Relaxed point defects in Cu3Sn (Pmmn)

Each is one defect in a periodic cell, named by the atoms that it adds and removes. Nearby atoms may have rearranged, and its site needn't be the most stable one. Unless it was free, the lattice is the bulk crystal's, which may come from another functional.

One interstitial Cu atom (Cu49Sn16), relaxed in r2SCAN with the lattice free:
65
Lattice="-8.5658 -5.6068 0.0008 -8.5658 5.6069 -0.0007 -0.0001 -5.605 -9.5658" pbc="T T T"
Sn -7.481 -6.924 -8.774
Sn -7.487 -1.317 -8.775
Sn -3.201 -6.955 -8.705
Sn -11.767 -6.899 -8.717
Cu -11.767 -4.123 -8.624
Cu -3.201 -4.122 -8.599
Cu -7.494 -9.728 -8.512
Cu -7.474 -4.121 -8.513
Cu -9.636 -8.353 -7.9
Cu -13.925 -5.511 -7.912
Cu -9.609 -5.511 -7.912
Cu -5.333 -5.489 -7.9
Cu -13.925 -2.739 -7.912
Cu -9.608 -2.739 -7.912
Cu -5.332 -2.747 -7.901
Cu -9.635 0.118 -7.901
Cu -11.767 -5.527 -6.47
Cu -11.767 -2.734 -6.47
Cu -7.511 -8.257 -6.408
Cu -7.459 -5.592 -6.408
Cu -3.201 -5.477 -6.426
Cu -3.201 -2.755 -6.423
Cu -7.457 -2.65 -6.409
Cu -7.509 0.015 -6.408
Cu -13.916 -1.318 -5.753
Cu -9.618 -1.318 -5.753
Cu -9.621 -6.926 -5.743
Cu -5.347 -1.319 -5.744
Sn -14.019 -4.122 -5.585
Sn -9.515 -4.122 -5.585
Sn -5.376 -4.121 -5.52
Sn -9.591 1.486 -5.52
Cu -11.767 -4.135 -4.383
Sn -3.201 -1.356 -4.103
Sn -11.767 -1.283 -4.129
Sn -7.484 -6.924 -3.982
Sn -7.484 -1.317 -3.983
Cu -3.201 -4.122 -3.916
Cu -7.496 -4.122 -3.766
Cu -7.472 1.485 -3.767
Cu -9.715 -5.487 -3.095
Cu -13.821 -2.747 -3.095
Cu -9.713 -2.747 -3.095
Cu -5.329 -2.734 -3.106
Cu -13.888 0.088 -3.102
Cu -9.646 0.088 -3.102
Cu -5.253 0.12 -3.095
Cu -9.639 2.873 -3.107
Cu -11.767 -4.097 -2.123
Cu -7.519 -5.547 -1.651
Cu -7.521 -2.696 -1.652
Cu -7.449 0.06 -1.652
Cu -7.447 2.911 -1.653
Cu -3.201 -2.928 -1.625
Cu -11.767 -1.937 -1.644
Cu -3.201 -0.641 -1.61
Cu -11.767 0.34 -1.622
Cu -5.424 -1.373 -0.901
Cu -13.991 -1.265 -0.892
Cu -9.542 -1.265 -0.892
Cu -9.544 4.234 -0.902
Sn -9.607 -4.123 -0.707
Sn -13.99 1.488 -0.727
Sn -9.544 1.488 -0.727
Sn -5.361 1.484 -0.707
